Relaxed structures: Fm-3m SrO(100) on Fm-3m SnTe(100)

8 cells of SrO(100) on 5 of SnTe(100), with [010] along [01-3]; the film is strained by −2.7% and −2.7% in the plane and +1.7% along its normal. The learned potential PET-MAD placed the film on the substrate, for up to three pairs of terminations. DFT then relaxed up to 6 Å on each side of the interface, with the rest of the substrate held and the rest of the film rigid, and the same atoms of each slab alone.

The interface (56 O, 35 Sn, 56 Sr and 35 Te atoms), relaxed in r2SCAN+rVV10:
182
Lattice="4.4811 8.9622 0 -8.9622 4.4811 0 0 0 51.2" pbc="T T F"
Te -2.251 2.232 6.604
Te -6.732 6.713 6.604
Te -2.25 6.714 6.604
Te 2.231 6.714 6.604
Te -2.251 11.195 6.604
Sn 0 0.02 6.708
Sn -4.481 4.501 6.708
Sn 0 4.501 6.708
Sn -4.481 8.982 6.708
Sn 0 8.982 6.708
Sn -2.249 2.244 9.625
Sn -6.73 6.725 9.625
Sn -2.249 6.725 9.625
Sn 2.232 6.725 9.625
Sn -2.249 11.206 9.625
Te -4.497 4.472 9.691
Te -0.016 4.472 9.691
Te -4.497 8.953 9.691
Te -0.016 8.953 9.691
Te 4.465 8.953 9.691
Sn 0 0 12.925
Te -2.24 2.24 12.925
Sn -4.481 4.481 12.925
Sn 0 4.481 12.925
Te -6.722 6.722 12.925
Te -2.24 6.722 12.925
Te 2.24 6.722 12.925
Sn -4.481 8.962 12.925
Sn 0 8.962 12.925
Te -2.24 11.203 12.925
Te 0 0 16.093
Sn -2.24 2.24 16.093
Te -4.481 4.481 16.093
Te 0 4.481 16.093
Sn -6.722 6.722 16.093
Sn -2.24 6.722 16.093
Sn 2.24 6.722 16.093
Te -4.481 8.962 16.093
Te 0 8.962 16.093
Sn -2.24 11.203 16.093
Sn 0 0 19.262
Te -2.24 2.24 19.262
Sn -4.481 4.481 19.262
Sn 0 4.481 19.262
Te -6.722 6.722 19.262
Te -2.24 6.722 19.262
Te 2.24 6.722 19.262
Sn -4.481 8.962 19.262
Sn 0 8.962 19.262
Te -2.24 11.203 19.262
Te -0.014 8.964 22.401
Sn -2.309 2.201 22.523
Te -4.495 4.481 22.499
Te -0.016 4.483 22.501
Sn -2.209 6.777 22.501
Sn 2.173 6.774 22.511
Te -4.496 8.965 22.496
Te 4.464 8.963 22.503
Sn -2.212 11.156 22.513
Sn -6.736 6.727 22.599
Sn -4.511 4.429 25.461
Sn -0.031 4.574 25.465
Sn -4.455 8.972 25.466
Sn 4.363 8.973 25.46
Te -2.242 2.255 25.591
Te -6.738 6.721 25.645
Te -2.289 6.711 25.57
Te 2.23 6.7 25.582
Te -2.277 11.23 25.578
Sn -0.081 8.983 26.144
O -0.13 8.995 28.213
Sr -3.461 2.351 28.887
Sr -0.137 3.356 28.916
Sr -7.945 4.527 28.927
Sr -4.638 5.675 28.913
Sr -1.304 6.684 28.89
Sr 2.178 7.835 28.891
Sr -5.783 8.988 28.907
Sr -2.452 10.16 28.885
O -1.263 1.117 29.072
O -5.706 3.396 29.069
O -2.386 4.518 29.07
O 0.941 5.636 29.059
O -6.868 6.76 29.138
O -3.503 7.914 29.056
O -4.617 11.237 29.071
Sr -1.253 1.151 31.534
O -3.516 2.237 31.489
Sr -5.739 3.408 31.532
O -0.159 3.395 31.54
O -7.983 4.503 31.54
Sr -2.386 4.518 31.546
O -4.612 5.641 31.538
Sr 0.972 5.624 31.529
O -1.252 6.797 31.488
Sr -3.517 7.884 31.527
O 2.058 7.887 31.489
O -5.747 9.012 31.537
O -2.344 10.105 31.489
Sr -4.623 11.236 31.547
Sr -6.865 6.759 31.569
Sr -0.143 8.998 31.635
O -1.265 1.156 34.153
Sr -3.505 2.276 34.153
O -5.746 3.397 34.153
Sr -0.144 3.397 34.153
Sr -7.986 4.517 34.153
O -2.385 4.517 34.153
Sr -4.625 5.637 34.153
O 0.976 5.637 34.153
O -6.866 6.758 34.153
Sr -1.265 6.758 34.153
O -3.505 7.878 34.153
Sr 2.096 7.878 34.153
Sr -5.746 8.998 34.153
O -0.144 8.998 34.153
Sr -2.385 10.118 34.153
O -4.625 11.239 34.153
Sr -1.265 1.156 36.77
O -3.505 2.276 36.77
Sr -5.746 3.397 36.77
O -0.144 3.397 36.77
O -7.986 4.517 36.77
Sr -2.385 4.517 36.77
O -4.625 5.637 36.77
Sr 0.976 5.637 36.77
Sr -6.866 6.758 36.77
O -1.265 6.758 36.77
Sr -3.505 7.878 36.77
O 2.096 7.878 36.77
O -5.746 8.998 36.77
Sr -0.144 8.998 36.77
O -2.385 10.118 36.77
Sr -4.625 11.239 36.77
O -1.265 1.156 39.387
Sr -3.505 2.276 39.387
O -5.746 3.397 39.387
Sr -0.144 3.397 39.387
Sr -7.986 4.517 39.387
O -2.385 4.517 39.387
Sr -4.625 5.637 39.387
O 0.976 5.637 39.387
O -6.866 6.758 39.387
Sr -1.265 6.758 39.387
O -3.505 7.878 39.387
Sr 2.096 7.878 39.387
Sr -5.746 8.998 39.387
O -0.144 8.998 39.387
Sr -2.385 10.118 39.387
O -4.625 11.239 39.387
Sr -1.265 1.157 42.003
O -3.506 2.277 41.997
Sr -5.746 3.397 42.003
O -0.145 3.398 41.997
O -7.987 4.518 41.997
Sr -2.385 4.517 42.003
O -4.626 5.638 41.997
Sr 0.975 5.638 42.003
Sr -6.866 6.758 42.003
O -1.266 6.758 41.997
Sr -3.506 7.878 42.003
O 2.095 7.879 41.997
O -5.747 8.999 41.997
Sr -0.145 8.998 42.003
O -2.386 10.119 41.997
Sr -4.626 11.239 42.003
O -1.265 1.152 44.516
O -5.746 3.393 44.516
O -2.386 4.513 44.516
O 0.975 5.634 44.516
O -6.867 6.754 44.516
O -3.506 7.874 44.516
O -0.145 8.994 44.516
O -4.626 11.235 44.516
Sr -3.506 2.275 44.602
Sr -0.145 3.395 44.602
Sr -7.987 4.516 44.602
Sr -4.626 5.636 44.602
Sr -1.265 6.756 44.602
Sr 2.096 7.876 44.602
Sr -5.746 8.997 44.602
Sr -2.385 10.117 44.602

The strained slab of Fm-3m SrO(100) alone (56 O and 56 Sr atoms), relaxed in r2SCAN+rVV10:
112
Lattice="4.4811 8.9622 0 -8.9622 4.4811 0 0 0 28.8" pbc="T T F"
Sr -3.516 2.28 6.591
Sr -0.155 3.4 6.59
Sr -7.997 4.52 6.592
Sr -4.637 5.64 6.591
Sr -1.276 6.761 6.591
Sr 2.085 7.881 6.591
Sr -5.757 9.001 6.592
Sr -2.396 10.122 6.591
O -1.276 1.159 6.658
O -5.757 3.399 6.659
O -2.396 4.52 6.658
O 0.965 5.64 6.658
O -6.877 6.76 6.658
O -3.516 7.88 6.659
O -0.156 9.001 6.658
O -4.637 11.241 6.659
Sr -1.276 1.16 9.179
O -3.516 2.28 9.152
Sr -5.757 3.4 9.18
O -0.155 3.401 9.152
O -7.997 4.521 9.152
Sr -2.396 4.521 9.18
O -4.637 5.641 9.152
Sr 0.965 5.641 9.18
Sr -6.877 6.761 9.18
O -1.276 6.761 9.152
Sr -3.516 7.882 9.18
O 2.085 7.882 9.152
O -5.757 9.002 9.152
Sr -0.155 9.002 9.18
O -2.396 10.122 9.152
Sr -4.637 11.242 9.18
O -1.275 1.16 11.785
Sr -3.516 2.281 11.785
O -5.756 3.401 11.785
Sr -0.155 3.401 11.785
Sr -7.997 4.521 11.785
O -2.396 4.521 11.785
Sr -4.636 5.641 11.785
O 0.965 5.641 11.785
O -6.877 6.762 11.785
Sr -1.275 6.762 11.785
O -3.516 7.882 11.785
Sr 2.085 7.882 11.785
Sr -5.756 9.002 11.785
O -0.155 9.002 11.785
Sr -2.396 10.123 11.785
O -4.636 11.243 11.785
Sr -1.275 1.16 14.402
O -3.516 2.281 14.402
Sr -5.756 3.401 14.402
O -0.155 3.401 14.402
O -7.997 4.521 14.402
Sr -2.396 4.521 14.402
O -4.636 5.641 14.402
Sr 0.965 5.641 14.402
Sr -6.877 6.762 14.402
O -1.275 6.762 14.402
Sr -3.516 7.882 14.402
O 2.085 7.882 14.402
O -5.756 9.002 14.402
Sr -0.155 9.002 14.402
O -2.396 10.123 14.402
Sr -4.636 11.243 14.402
O -1.275 1.16 17.019
Sr -3.516 2.281 17.019
O -5.756 3.401 17.019
Sr -0.155 3.401 17.019
Sr -7.997 4.521 17.019
O -2.396 4.521 17.019
Sr -4.636 5.641 17.019
O 0.965 5.641 17.019
O -6.877 6.762 17.019
Sr -1.275 6.762 17.019
O -3.516 7.882 17.019
Sr 2.085 7.882 17.019
Sr -5.756 9.002 17.019
O -0.155 9.002 17.019
Sr -2.396 10.123 17.019
O -4.636 11.243 17.019
Sr -1.276 1.161 19.635
O -3.517 2.281 19.629
Sr -5.757 3.401 19.635
O -0.156 3.402 19.629
O -7.998 4.522 19.629
Sr -2.396 4.521 19.635
O -4.637 5.642 19.629
Sr 0.964 5.642 19.635
Sr -6.877 6.762 19.635
O -1.276 6.763 19.629
Sr -3.516 7.882 19.635
O 2.084 7.883 19.629
O -5.757 9.003 19.629
Sr -0.156 9.002 19.635
O -2.397 10.123 19.629
Sr -4.637 11.243 19.635
O -1.276 1.157 22.148
O -5.757 3.397 22.148
O -2.396 4.517 22.148
O 0.964 5.638 22.148
O -6.877 6.758 22.148
O -3.517 7.878 22.148
O -0.156 8.998 22.148
O -4.637 11.239 22.148
Sr -3.516 2.279 22.234
Sr -0.156 3.399 22.234
Sr -7.997 4.52 22.234
Sr -4.637 5.64 22.234
Sr -1.276 6.76 22.234
Sr 2.085 7.88 22.234
Sr -5.757 9.001 22.234
Sr -2.396 10.121 22.234
